Relaxed surfaces of LiF (P63mc)

Miller indices refer to the conventional cell with roughly a = 3.1 Å, c = 4.9 Å. A slab's termination, or an adsorbate's site, needn't be the most stable one. Unless it was free, the lattice is the bulk crystal's, which may come from another functional.

A (10-13) slab (32 F and 32 Li atoms), relaxed in r2SCAN with the first 24 atoms held:
64
Lattice="6.163 0 0 1.5407 9.3278 0 0 0 25.0157" pbc="T T F"
Li 3.081 2.154 11.138
Li 6.163 2.154 11.138
F 1.541 5.402 11.37
F 4.622 5.402 11.37
Li 3.081 6.436 11.367
Li 6.163 6.436 11.367
F 3.081 0.356 11.599
F 6.163 0.356 11.599
Li 3.081 9.192 12.508
Li 6.163 9.192 12.508
F 3.081 3.112 12.74
F 6.163 3.112 12.74
Li 1.541 4.146 12.736
Li 4.622 4.146 12.736
F 3.081 7.394 12.968
F 6.163 7.394 12.968
Li 1.541 6.901 13.877
Li 4.622 6.901 13.877
F 1.541 0.821 14.109
F 4.622 0.821 14.109
Li 3.081 1.855 14.106
Li 6.163 1.855 14.106
F 1.541 5.103 14.338
F 4.622 5.103 14.338
F 1.567 3.051 7.383
F 4.601 3.15 7.386
Li 6.188 3.86 7.43
Li 3.059 3.962 7.399
Li 6.134 8.836 7.732
F 4.78 7.496 7.793
F 1.391 7.551 7.808
Li 3.082 7.033 8.321
Li 1.555 1.611 8.532
Li 6.182 6.69 8.559
F 3.229 0.747 8.67
F 6.032 0.795 8.688
Li 4.613 1.908 8.706
F 3.062 5.116 8.823
F 6.179 4.93 8.912
Li 1.582 4.439 9.736
Li 4.58 4.527 9.724
Li 1.551 8.729 9.891
Li 4.615 8.726 9.921
F 3.084 7.749 10.108
F 6.163 7.74 10.142
F 1.556 2.653 10.259
F 4.607 2.777 10.343
Li 3.116 4.513 15.192
Li 6.128 4.511 15.195
Li 3.17 8.865 15.426
Li 6.075 8.865 15.426
F 4.622 7.78 15.481
F 3.083 2.75 15.732
F 6.161 2.751 15.742
F 1.542 7.853 15.673
Li 1.541 6.149 16.376
Li 1.55 2.122 16.453
Li 4.613 2.121 16.462
Li 4.622 6.347 16.605
F 3.098 5.494 16.747
F 6.147 5.497 16.748
F 1.486 0.459 17.02
F 4.677 0.456 17.022
Li 1.542 8.958 17.314
